Relaxed structures: amorphous SiO2/HfO2 with an oxide layer of 75% Lu and 25% Ta

Each slab has the added oxide between SiO2 below and HfO2 above. Learned potentials melted, quenched and relaxed it. DFT then relaxed only its middle, for up to 12 steps.

A slab (Hf24Lu6O110Si24Ta2), relaxed in r2SCAN:
166
Lattice="10.5 0 0 0 10.5 0 0 0 29" pbc="T T F"
O 4.05 3.231 5.128
O 6.595 4.036 5.201
O 1.349 4.02 5.381
O 7.47 6.649 5.391
O 6.12 1.372 5.538
O 5.039 7.69 5.546
O 3.249 5.728 5.611
Si 5.555 2.891 5.713
O 6.96 9.418 5.748
O 9.084 4.483 5.8
Si 2.902 4.169 5.861
Si 7.578 5.099 5.965
Si 6.583 7.89 6.028
O 8.576 0.774 6.22
Si 0.034 3.964 6.365
Si 3.808 7.034 6.375
Si 7.029 0.372 6.474
O 2.605 8.134 6.485
O 0.534 10.145 6.717
O 0.008 2.388 6.753
Si 9.966 0.881 7.03
O 5.448 2.96 7.32
Si 1.488 8.949 7.371
O 2.979 3.756 7.452
O 6.995 5.216 7.501
O 0.316 5.029 7.557
O 4.504 6.445 7.749
O 6.71 7.757 7.652
O 0.514 7.755 7.927
O 6.599 0.377 8.099
Si 6.077 6.374 8.219
Si 4.164 3.02 8.276
O 2.411 9.719 8.457
O 9.461 0.794 8.559
Si 0.559 6.25 8.568
O 3.743 1.508 8.685
Si 8.069 0.053 9.085
O 9.575 6.414 9.319
O 8.65 9.029 9.255
Si 2.937 0.353 9.456
O 4.513 3.778 9.645
O 1.725 6.222 9.665
O 6.009 6.287 9.827
Si 9.383 7.816 10.125
O 1.787 1.118 10.324
O 3.865 10.038 10.489
O 7.661 0.541 10.592
O 0.326 7.952 10.956
O 3.579 6.515 11.142
Si 4.657 3.315 11.192
Si 5.132 6.188 11.208
Si 1.867 7.023 11.169
O 5.733 2.131 11.378
O 8.392 7.683 11.385
Si 7.197 1.574 11.783
Si 2.115 1.652 11.827
O 3.226 2.857 11.772
O 5.287 4.65 11.882
O 8.229 2.781 12.089
Si 3.554 9.633 12.063
O 2.447 8.382 12.168
O 1.267 6.148 12.447
O 5.972 6.96 12.363
O 0.754 2.121 12.517
Lu 6.982 8.926 12.505
O 2.74 0.427 12.688
O 4.972 9.371 12.696
Lu 9.745 6.981 12.992
O 7.101 0.647 13.11
O 8.48 5.234 13.254
Si 8.422 3.631 13.487
Lu 6.303 5.564 13.935
O 8.408 8.402 13.937
Si 0.271 1.923 14.062
Lu 2.544 6.931 14.08
O 9.697 3.126 14.333
O 10.092 0.528 14.385
O 7.032 3.396 14.366
O 4.251 5.542 14.466
O 4.537 0.65 14.886
O 1.609 2.248 14.933
O 0.452 7.667 14.895
Lu 6.473 1.312 15.057
O 3.656 8.307 15.189
Lu 9.432 9.403 15.446
Ta 3.072 1.312 15.751
O 6.778 6.487 15.799
O 2.032 5.777 15.983
O 3.915 3.029 16.135
O 7.505 10.311 16.109
O 1.98 10.36 16.209
Hf 3.886 5.004 16.331
Si 3.893 8.191 16.73
O 9.185 6.658 16.846
Hf 0.683 7.07 16.865
O 4.432 6.746 17.254
Ta 7.374 6.436 17.5
O 10.428 8.94 17.52
O 2.463 8.228 17.644
O 4.916 9.189 17.569
O 5.828 4.691 17.681
O 5.814 1.485 17.818
O 3.124 1.314 17.88
O 0.618 1.413 18.054
O 8.293 1.481 18.072
O 8.286 4.715 18.073
O 7.734 8.316 18.113
Hf 7.015 10.267 18.088
Hf 1.672 10.113 18.219
O 3.062 4.628 18.256
Hf 1.96 2.985 18.479
Hf 6.993 3.108 18.472
O 0.319 6.539 18.91
O 5.92 6.753 19.334
Hf 9.493 8.414 19.398
Hf 4.51 1.26 19.492
Hf 9.703 1.375 19.5
O 0.335 3.405 19.506
Hf 4.63 5.16 19.471
Hf 4.579 8.319 19.531
Hf 9.637 5.037 19.563
O 5.519 3.17 19.794
O 0.322 10.021 19.765
O 3.131 10.047 19.827
O 5.713 10.118 19.763
O 8.353 10.146 19.834
O 8.341 3.106 20.033
O 3.392 6.7 20.033
O 8.494 6.666 20.028
O 2.984 2.718 20.054
O 4.316 1.369 21.637
O 9.564 1.37 21.63
O 4.313 4.866 21.638
O 9.563 4.867 21.632
O 4.311 8.364 21.631
O 9.56 8.365 21.626
O 1.786 1.369 21.831
O 7.033 1.365 21.828
O 1.783 4.867 21.831
O 7.032 4.864 21.83
O 1.78 8.367 21.82
O 7.031 8.366 21.82
Hf 2.9 3.119 22.122
Hf 8.148 3.116 22.115
Hf 2.897 6.618 22.115
Hf 8.147 6.616 22.109
Hf 2.897 10.116 22.113
Hf 8.147 10.115 22.107
Hf 0.31 1.365 23.218
Hf 5.561 1.363 23.222
Hf 0.308 4.867 23.22
Hf 5.561 4.865 23.223
Hf 0.308 8.366 23.212
Hf 5.56 8.364 23.215
O 1.454 3.117 23.645
O 4.263 3.119 23.601
O 6.705 3.113 23.641
O 9.511 3.118 23.592
O 1.452 6.619 23.639
O 4.261 6.619 23.593
O 6.705 6.617 23.637
O 9.51 6.621 23.588
O 1.454 10.113 23.637
O 4.263 10.114 23.587
O 6.706 10.112 23.637
O 9.512 10.117 23.583

A slab (Hf24Lu6O110Si24Ta2), relaxed in r2SCAN:
166
Lattice="10.5 0 0 0 10.5 0 0 0 29" pbc="T T F"
O 5.556 5.339 5.179
O 2.915 6.08 5.206
O 3.831 10.454 5.218
O 4.749 7.971 5.299
O 6.627 9.704 5.322
O 1.243 9.675 5.453
O 7.293 3.114 5.731
Si 4.431 6.442 5.684
O 9.223 9.119 5.721
O 1.045 4.351 5.84
O 0.517 7.113 5.838
Si 5.069 9.499 5.758
Si 2.395 0.167 6.016
O 1.891 1.73 6.071
O 9.864 2.401 6.142
Si 1.555 5.878 6.095
Si 6.113 4.17 6.177
Si 0.204 8.68 6.229
Si 7.862 9.688 6.399
Si 0.844 2.901 6.576
O 4.822 3.277 6.65
Si 8.362 2.306 6.708
O 8.015 0.734 6.888
O 4.457 6.346 7.298
O 5.171 9.845 7.357
O 6.718 4.893 7.516
O 2.683 10.059 7.503
O 7.599 8.615 7.614
O 1.917 5.953 7.676
O 0.293 8.938 7.837
Si 4.509 2.993 8.229
O 8.348 3.036 8.179
O 0.941 3.118 8.189
Si 4.021 10.445 8.339
O 3.85 1.557 8.428
Si 3.371 5.82 8.361
O 0.314 0.795 8.698
Si 7.117 3.914 8.76
O 3.652 4.265 8.779
O 5.88 2.949 9.104
Si 7.902 8.505 9.226
Si 0.079 9.783 9.176
Si 0.497 2.191 9.472
O 8.527 7.049 9.664
O 9.01 9.618 9.651
O 3.445 6.631 9.765
O 4.332 10.029 9.845
O 7.549 4.674 10.104
O 6.56 8.721 10.117
O 1.081 9.427 10.346
O 1.833 2.256 10.426
O 9.737 2.342 10.462
Si 8.419 5.873 10.769
Si 5.649 9.876 10.833
O 6.574 0.578 11.308
O 2.874 4.557 11.316
Si 3.302 6.095 11.296
O 9.797 5.294 11.409
Si 2.2 3.154 11.702
Lu 8.413 1.625 11.894
Lu 2.196 9.097 11.987
O 4.674 9.241 12.041
O 4.711 6.334 12.088
O 7.564 6.43 12.062
O 2.203 6.956 12.09
O 0.839 3.403 12.602
O 3.142 2.393 12.753
Si 9.995 4.368 12.773
O 8.674 3.463 13.03
Ta 6.167 6.274 13.307
O 0.522 8.718 13.257
O 9.347 0.545 13.501
Si 4.638 9.166 13.678
O 1.498 0.487 13.983
O 5.715 4.604 13.957
O 10.418 5.287 14.049
O 3.206 8.559 14.03
Si 0.103 10.092 13.993
O 5.796 8.088 14.105
O 4.986 0.153 14.168
Lu 1.889 6.798 14.311
Hf 2.253 2.314 14.523
O 2.301 4.529 14.937
O 7.328 6.297 14.939
O 6.85 2.33 15.307
O 0.455 2.522 15.532
Hf 7.066 4.328 15.517
O 10.041 9.685 15.508
O 3.962 2.452 15.689
Ta 5.525 0.932 15.849
Lu 8.884 1.532 15.83
O 0.514 7.053 15.874
O 7.107 10.364 15.874
Hf 0.294 4.514 15.999
Lu 7.038 8.23 16.014
O 8.875 3.885 16.09
O 3.696 6.416 16.318
Hf 3.727 4.397 16.535
Si 10.246 8.346 16.517
O 4.207 10.27 16.63
O 8.781 7.961 17.049
O 5.884 4.56 17.097
O 1.936 3.907 17.348
O 0.664 8.99 17.649
O 5.813 8.115 17.723
O 5.789 1.339 17.837
O 10.418 5.109 17.94
O 8.922 1.486 17.963
Hf 4.002 7.134 18.204
Hf 3.993 0.209 18.533
O 2.436 1.326 18.64
O 3.881 4.876 18.591
O 2.133 6.61 18.83
O 3.122 8.87 18.879
Lu 0.391 1.344 19.029
Hf 1.704 4.729 19.147
O 7.773 3.576 19.194
Hf 5.982 4.721 19.245
O 7.626 6.317 19.234
Hf 7.188 1.444 19.269
Hf 9.133 5.052 19.432
Hf 1.17 8.331 19.42
O 7.867 10.033 19.384
Hf 6.883 8.386 19.451
O 5.207 6.685 19.841
O 5.434 2.972 19.93
O 0.166 3.384 19.862
O 5.385 10.03 19.89
O 10.441 6.632 19.971
O 0.205 10.022 19.981
O 1.412 1.356 21.525
O 6.662 1.356 21.523
O 1.413 4.856 21.527
O 6.663 4.857 21.525
O 1.416 8.351 21.529
O 6.664 8.354 21.526
O 4.136 1.364 21.719
O 9.385 1.355 21.717
O 4.134 4.866 21.721
O 9.386 4.859 21.721
O 4.136 8.361 21.72
O 9.387 8.355 21.72
Hf 0.001 3.107 22.007
Hf 5.25 3.115 22.007
Hf 0.005 6.607 22.012
Hf 5.253 6.613 22.009
Hf 0.001 10.106 22.008
Hf 5.251 10.112 22.006
Hf 2.665 1.362 23.109
Hf 7.913 1.355 23.107
Hf 2.665 4.862 23.113
Hf 7.916 4.856 23.11
Hf 2.668 8.36 23.114
Hf 7.917 8.355 23.11
O 1.369 3.112 23.483
O 3.812 3.114 23.533
O 6.619 3.11 23.481
O 9.061 3.104 23.53
O 1.374 6.607 23.488
O 3.817 6.614 23.54
O 6.624 6.608 23.483
O 9.066 6.608 23.538
O 1.37 10.112 23.482
O 3.811 10.113 23.531
O 6.618 10.11 23.481
O 9.061 10.106 23.532

A slab (Hf24Lu6O110Si24Ta2), relaxed in r2SCAN:
166
Lattice="10.5 0 0 0 10.5 0 0 0 29" pbc="T T F"
O 7.792 6.409 5.182
O 9.318 0.576 5.296
O 6.5 4.325 5.335
O 5.131 6.697 5.29
O 0.735 9.336 5.32
O 4.4 3.028 5.372
O 9.634 3.344 5.466
O 7.236 1.981 5.621
O 1.735 3.892 5.558
O 2.828 7.731 5.579
O 10.344 5.91 5.673
Si 6.416 5.857 5.757
Si 5.953 2.95 5.937
O 9.013 8.357 5.936
Si 8.843 1.992 5.956
Si 9.833 9.723 6.032
Si 0.259 4.372 6.077
Si 9.035 6.769 6.138
Si 2.049 9.017 6.177
Si 3.193 3.701 6.286
O 2.794 10.474 6.285
Si 3.943 6.858 6.393
O 3.531 5.275 6.767
O 3.059 2.506 7.408
O 6.294 5.914 7.386
O 9.304 1.963 7.525
O 5.747 2.725 7.526
Si 2.815 0.906 7.637
O 4.352 7.884 7.629
O 9.842 10.011 7.632
O 0.318 4.396 7.704
O 8.743 6.346 7.71
O 1.593 8.544 7.66
O 1.346 0.961 8.328
Si 10.226 0.905 8.359
O 3.918 0.04 8.523
Si 7.461 5.685 8.488
O 7.516 4.09 8.805
Si 4.154 8.94 8.867
Si 6.196 3.127 9.051
Si 0.793 4.898 9.215
O 1.009 6.518 9.168
Si 1.474 8.044 9.172
O 4.894 3.828 9.689
O 2.328 4.442 9.664
O 5.476 8.613 9.744
O 2.921 8.428 9.791
O 9.783 0.981 9.868
O 6.913 6.312 9.891
O 0.44 8.914 10.038
O 6.75 2.118 10.188
O 10.195 4.447 10.303
Si 3.747 4.7 10.417
O 4.339 6.224 10.381
Si 5.639 7.192 10.517
O 9.019 7.279 10.874
Si 10.063 8.351 11.282
Si 9.781 0.648 11.423
Lu 8.553 5.395 11.434
Si 7.161 2.277 11.79
O 9.293 9.678 11.794
O 8.741 1.763 11.975
O 3.6 4.273 11.98
O 5.977 7.582 12.016
O 0.636 1.047 12.222
O 7.394 3.797 12.321
O 0.666 7.769 12.369
O 6.222 1.398 12.684
Lu 10.439 3.054 12.902
O 10.168 5.217 12.891
Si 0.612 6.474 13.391
Si 2.938 4.452 13.451
O 2.145 5.874 13.463
O 7.601 6.243 13.505
Si 6.475 7.395 13.558
O 1.865 3.242 13.787
Lu 1.61 10.259 13.812
O 3.567 0.784 13.895
O 7.17 8.809 14.053
Lu 5.726 0.293 14.354
O 5.138 7.068 14.415
O 10.108 9.579 14.396
O 9.303 2.77 14.614
O 3.952 4.128 14.682
Lu 7.876 4.552 14.762
O 0.06 6.932 14.794
O 2.326 8.881 15.245
Hf 3.2 2.155 15.304
O 7.712 0.51 15.432
Ta 8.589 9.343 15.417
O 1.591 0.965 15.694
Hf 3.954 7.895 15.848
O 5.298 9.359 15.917
O 4.893 1.38 16.079
O 6.337 4.541 16.088
Hf 9.247 1.76 16.343
O 9.31 4.907 16.293
O 2.869 6.158 16.301
Lu 0.714 6.007 16.502
Hf 4.567 5.014 16.704
O 9.806 10.356 16.762
O 8.047 8.198 16.857
Hf 1.32 9.752 17.016
O 3.474 3.316 17.176
O 5.11 6.944 17.399
O 7.844 2.583 17.545
O 0.585 7.923 17.464
O 10.476 2.702 17.611
Hf 4.866 10.456 17.567
O 3.384 8.946 17.7
Hf 8.851 4.412 18.175
O 6.532 0.005 18.564
O 3.771 1.244 18.593
O 0.058 5.525 18.611
O 1.305 0.183 18.702
O 7.619 5.856 18.662
Hf 7.305 7.744 18.684
O 4.008 5.123 18.837
Ta 3.768 3.022 19.108
Hf 3.913 7.172 19.163
O 9.107 0.655 19.426
Hf 7.441 1.61 19.357
Hf 0.277 1.706 19.353
Hf 0.224 7.316 19.362
O 5.599 2.947 19.741
O 5.537 8.169 19.716
O 8.986 8.229 19.706
O 1.999 3.044 19.809
O 9.008 3.196 19.834
O 2.098 7.868 19.785
O 0.301 7.065 21.448
O 3.802 7.066 21.448
O 7.303 7.066 21.45
O 0.301 1.813 21.456
O 3.798 1.814 21.456
O 7.299 1.815 21.458
O 0.301 4.34 21.646
O 3.798 4.34 21.643
O 7.3 4.341 21.646
O 0.301 9.592 21.646
O 3.806 9.593 21.645
O 7.304 9.594 21.642
Hf 2.049 3.223 21.938
Hf 5.549 3.226 21.936
Hf 9.049 3.225 21.937
Hf 2.053 8.477 21.929
Hf 5.554 8.477 21.929
Hf 9.051 8.476 21.932
Hf 0.302 0.56 23.04
Hf 3.804 0.56 23.039
Hf 7.303 0.561 23.039
Hf 0.302 5.812 23.033
Hf 3.8 5.813 23.032
Hf 7.301 5.813 23.033
O 2.049 1.853 23.414
O 5.546 1.857 23.412
O 9.053 1.855 23.412
O 2.05 7.106 23.401
O 5.551 7.108 23.403
O 9.054 7.106 23.405
O 2.051 4.663 23.463
O 5.549 4.667 23.457
O 9.05 4.665 23.461
O 2.054 9.911 23.459
O 5.556 9.914 23.461
O 9.049 9.912 23.464

A slab (Hf24Lu6O110Si24Ta2), relaxed in r2SCAN:
166
Lattice="10.5 0 0 0 10.5 0 0 0 29" pbc="T T F"
O 3.676 7.601 5.064
O 3.082 10.198 5.198
O 5.307 5.463 5.279
O 2.122 2.226 5.36
O 2.661 4.949 5.354
O 0.123 4.007 5.556
O 5.762 9.239 5.571
Si 3.829 6.07 5.661
Si 4.127 9.036 5.743
O 0.396 0.261 5.788
O 7.866 4.524 5.813
O 7.292 7.121 5.804
Si 1.979 0.696 5.936
O 8.884 2.026 5.914
Si 1.704 3.715 5.917
O 8.358 9.813 5.867
Si 9.169 3.607 6.238
Si 6.698 5.622 6.16
Si 7.172 8.71 6.237
Si 9.377 0.523 6.366
O 3.804 6.419 7.244
O 4.008 9.13 7.359
O 2.336 0.606 7.531
O 1.901 3.538 7.52
O 6.119 5.39 7.712
O 9.402 3.874 7.823
O 7.287 8.563 7.87
O 9.405 0.626 7.993
O 8.967 6.445 8.107
Si 4.685 5.792 8.435
Si 3.455 10.267 8.355
Si 9.754 5.168 8.728
O 0.86 5.498 8.78
Si 8.414 7.812 8.781
O 4.608 0.813 8.878
Si 2.053 4.35 8.928
O 3.632 4.731 9.08
O 9.504 8.893 9.252
Si 9.331 0.002 9.465
O 5.045 6.861 9.577
O 3.323 9.734 9.923
O 7.925 0.522 10.081
O 7.66 7.35 10.146
O 9.202 4.76 10.205
O 1.73 3.576 10.324
Si 4.814 10.488 10.279
O 0.007 0.431 10.478
O 6.562 5.044 10.625
Si 6.27 6.661 10.604
O 5.92 9.379 10.664
O 5.47 1.237 11.19
Si 7.104 1.31 11.228
Si 7.946 4.399 11.171
O 7.696 2.796 11.287
Si 1.648 3.439 11.943
Si 0.476 0.59 12.018
O 5.898 7.071 12.118
O 0.685 2.175 12.276
O 1.77 10.214 12.312
O 4.105 9.175 12.536
O 3.118 3.105 12.579
O 7.42 0.504 12.659
O 8.193 4.974 12.659
Hf 6.023 9.133 12.679
O 1.016 4.656 12.812
O 9.868 0.146 13.107
Si 2.625 9.13 13.157
O 2.04 7.661 13.26
Si 8.588 0.809 13.835
Lu 6.446 5.92 13.95
Si 3.727 3.344 14.072
Lu 9.656 4.283 14.131
O 4.47 4.788 14.06
O 7.101 8.06 14.055
O 8.708 2.337 14.281
Lu 2.237 5.908 14.284
O 5.66 10.257 14.45
O 4.421 2.014 14.643
O 2.843 9.721 14.679
O 2.429 3.608 15.115
O 8.254 0.027 15.214
O 7.981 5.07 15.192
O 0.409 5.73 15.36
Ta 4.141 0.294 15.521
Hf 6.92 8.991 15.845
O 5.912 6.625 16.083
O 2.25 1.051 16.207
O 10.394 2.658 16.345
O 2.806 6.671 16.353
O 4.953 9.121 16.411
Ta 1.657 2.829 16.712
O 8.167 7.67 16.817
Lu 8.461 1.663 16.912
Hf 7.661 5.619 17.007
Hf 0.885 6.472 17.191
O 4.595 0.959 17.329
Hf 4.452 7.41 17.317
O 7.304 3.429 17.43
O 0.127 8.347 17.618
O 7.441 10.16 17.561
O 1.694 4.481 17.737
O 9.595 5.506 17.84
O 4.087 3.551 18.033
Lu 1.382 10.173 17.991
O 2.997 8.822 18.073
O 9.82 0.33 18.311
Si 3.915 1.98 18.421
O 2.279 1.807 18.533
O 6.29 5.44 18.519
Hf 8.759 8.72 18.459
O 6.158 8.19 18.705
O 9.85 2.914 19.188
O 1.56 6.561 19.218
O 4.088 6.634 19.245
Hf 6.313 3.433 19.26
O 7.498 1.713 19.451
Hf 2.903 4.883 19.451
Lu 6.121 10.38 19.459
O 4.936 1.766 19.65
Hf 9.832 4.836 19.711
O 8.372 7.041 19.661
Hf 2.775 8.18 19.948
Hf 9.308 1.217 20.009
Hf 6.444 6.714 19.994
O 1.251 9.484 20.137
O 8.176 9.774 20.222
O 7.91 4.365 20.306
O 1.185 4.294 20.368
O 4.704 4.367 20.352
O 4.461 9.268 20.371
O 2.828 0.42 21.927
O 6.328 0.423 21.921
O 9.819 0.422 21.923
O 2.83 5.671 21.931
O 6.333 5.674 21.933
O 9.822 5.673 21.935
O 2.833 3.143 22.12
O 6.329 3.146 22.125
O 9.828 3.146 22.123
O 2.832 8.393 22.122
O 6.334 8.392 22.125
O 9.83 8.392 22.122
Hf 1.081 4.259 22.412
Hf 4.581 4.259 22.413
Hf 8.079 4.262 22.416
Hf 1.08 9.507 22.408
Hf 4.583 9.506 22.406
Hf 8.081 9.508 22.407
Hf 2.83 1.67 23.51
Hf 6.329 1.668 23.509
Hf 9.827 1.672 23.509
Hf 2.832 6.922 23.514
Hf 6.333 6.921 23.519
Hf 9.83 6.923 23.518
O 1.073 0.375 23.879
O 4.583 0.372 23.879
O 8.076 0.375 23.881
O 1.081 2.815 23.932
O 4.578 2.815 23.939
O 8.079 2.817 23.939
O 1.082 5.625 23.886
O 4.581 5.625 23.888
O 8.078 5.625 23.897
O 1.081 8.068 23.937
O 4.582 8.067 23.937
O 8.084 8.07 23.941

A slab (Hf24Lu6O110Si24Ta2), relaxed in r2SCAN:
166
Lattice="10.5 0 0 0 10.5 0 0 0 29" pbc="T T F"
O 2.317 4.683 5.068
O 10.159 4.002 5.23
O 4.77 3.497 5.261
O 4.715 6.122 5.339
O 7.372 3.883 5.62
Si 3.841 4.795 5.66
O 1.594 2.268 5.842
Si 1.159 3.825 5.856
O 6.919 7.622 5.872
O 6.469 1.469 6.093
Si 6.066 3.047 6.144
O 2.811 0.039 6.214
Si 8.874 3.632 6.182
O 8.157 9.908 6.215
Si 5.41 7.195 6.348
O 4.389 8.449 6.416
O 8.982 2.022 6.475
O 9.612 7.793 6.629
Si 7.846 0.887 6.771
Si 8.081 8.376 6.756
Si 2.26 1.358 6.99
Si 3.17 9.232 7.107
O 3.602 4.779 7.259
O 1.856 8.238 7.274
O 1.033 4.197 7.443
O 8.996 4.578 7.504
O 5.712 3.369 7.716
Si 0.318 7.854 7.749
O 3.384 2.216 7.803
O 5.585 6.609 7.863
O 1.217 0.791 8.093
Si 4.162 3.597 8.202
O 7.567 8.204 8.315
O 7.768 0.681 8.356
Si 10.361 4.846 8.357
O 0.245 6.421 8.523
O 3.718 9.927 8.484
O 10.392 9.069 8.726
Si 6.44 7.282 9.047
Si 0.432 0.046 9.236
O 4.058 4.011 9.739
O 9.87 1.123 9.797
O 10.378 4.261 9.836
O 5.404 8.22 9.814
Si 4.569 9.582 9.833
Si 7.273 0.345 9.885
O 5.646 0.29 9.998
O 7 6.183 10.058
O 8.004 9.579 10.521
O 1.279 10.303 10.559
O 7.687 1.623 10.945
O 3.555 9.279 11.04
Si 9.318 1.555 11.248
O 1.988 3.303 11.156
Si 3.559 3.672 11.25
Si 0.511 3.991 11.319
Si 7.328 5.889 11.634
Lu 9.394 8.568 11.695
Si 2.086 9.474 11.66
O 4.491 2.593 11.938
O 9.969 2.861 11.883
O 7.295 4.328 11.921
O 1.178 8.147 11.947
O 8.614 6.734 12.024
O 3.714 5.106 12.147
O 0.649 5.233 12.28
O 9.612 0.373 12.358
O 6.086 6.53 12.594
Lu 6.371 2.717 12.762
O 2.274 10.257 13.036
Si 4.848 5.654 13.241
Lu 1.933 6.515 13.266
O 8.302 9.113 13.567
O 4.944 9.426 13.617
Si 8.772 0.186 13.78
O 7.512 1.237 13.841
O 4.019 6.75 14.055
O 5.449 4.438 14.16
Lu 6.488 8.273 14.421
Ta 3.39 9.732 14.515
O 2.092 8.243 14.829
O 9.545 0.476 15.126
O 3.388 0.963 15.134
O 1.872 5.511 15.225
O 7.186 6.417 15.674
O 6.642 9.857 15.924
Lu 7.777 1.157 16.164
Hf 5.88 4.876 16.238
O 6.327 2.788 16.331
O 10.046 5.601 16.273
O 4.145 8.89 16.304
Hf 2.88 7.111 16.364
Si 0.988 4.92 16.478
O 4.569 6.211 16.618
Lu 2.875 2.155 16.682
O 0.971 3.292 16.732
Hf 8.76 6.934 16.898
O 9.804 8.565 16.95
O 4.051 3.739 17.542
Hf 5.556 9.624 17.634
O 1.933 5.495 17.687
O 4.326 0.967 17.836
O 9.536 0.942 17.907
O 1.932 8.221 17.907
O 6.926 8.142 17.959
O 1.636 0.942 18.117
O 6.838 0.825 18.16
O 6.605 4.526 18.16
Hf 0.368 9.639 18.232
O 9.372 3.914 18.269
Hf 5.614 2.601 18.393
Ta 0.056 2.528 18.586
O 8.924 6.434 18.808
Hf 2.963 4.645 19.424
O 4.072 6.277 19.407
O 4.169 9.437 19.362
Hf 3.155 0.695 19.605
Hf 7.965 4.591 19.594
O 9.361 9.438 19.571
Hf 8.211 0.719 19.692
O 1.506 3.063 19.741
Hf 2.847 7.781 19.715
Hf 7.829 7.937 19.722
O 4.091 2.574 19.823
O 6.971 2.694 20.023
O 9.594 2.172 20.138
O 1.606 9.694 20.079
O 1.646 6.165 20.197
O 6.895 6.202 20.25
O 6.853 9.709 20.2
O 2.785 0.922 21.782
O 8.036 0.915 21.79
O 2.783 4.423 21.786
O 8.034 4.42 21.789
O 2.779 7.931 21.784
O 8.03 7.92 21.788
O 0.259 0.922 21.977
O 5.51 0.921 21.982
O 0.258 4.423 21.978
O 5.51 4.422 21.983
O 0.254 7.924 21.977
O 5.505 7.922 21.98
Hf 1.375 2.673 22.267
Hf 6.625 2.671 22.275
Hf 1.372 6.175 22.268
Hf 6.622 6.173 22.274
Hf 1.374 9.673 22.266
Hf 6.624 9.671 22.273
Hf 4.038 0.92 23.367
Hf 9.293 0.919 23.369
Hf 4.038 4.421 23.37
Hf 9.29 4.42 23.37
Hf 4.035 7.923 23.368
Hf 9.288 7.921 23.37
O 2.747 2.674 23.739
O 7.999 2.673 23.745
O 2.743 6.177 23.739
O 7.997 6.173 23.744
O 2.745 9.678 23.739
O 7.997 9.671 23.746
O 5.187 2.671 23.796
O 10.439 2.67 23.79
O 5.184 6.172 23.796
O 10.437 6.172 23.793
O 5.186 9.669 23.795
O 10.439 9.672 23.793
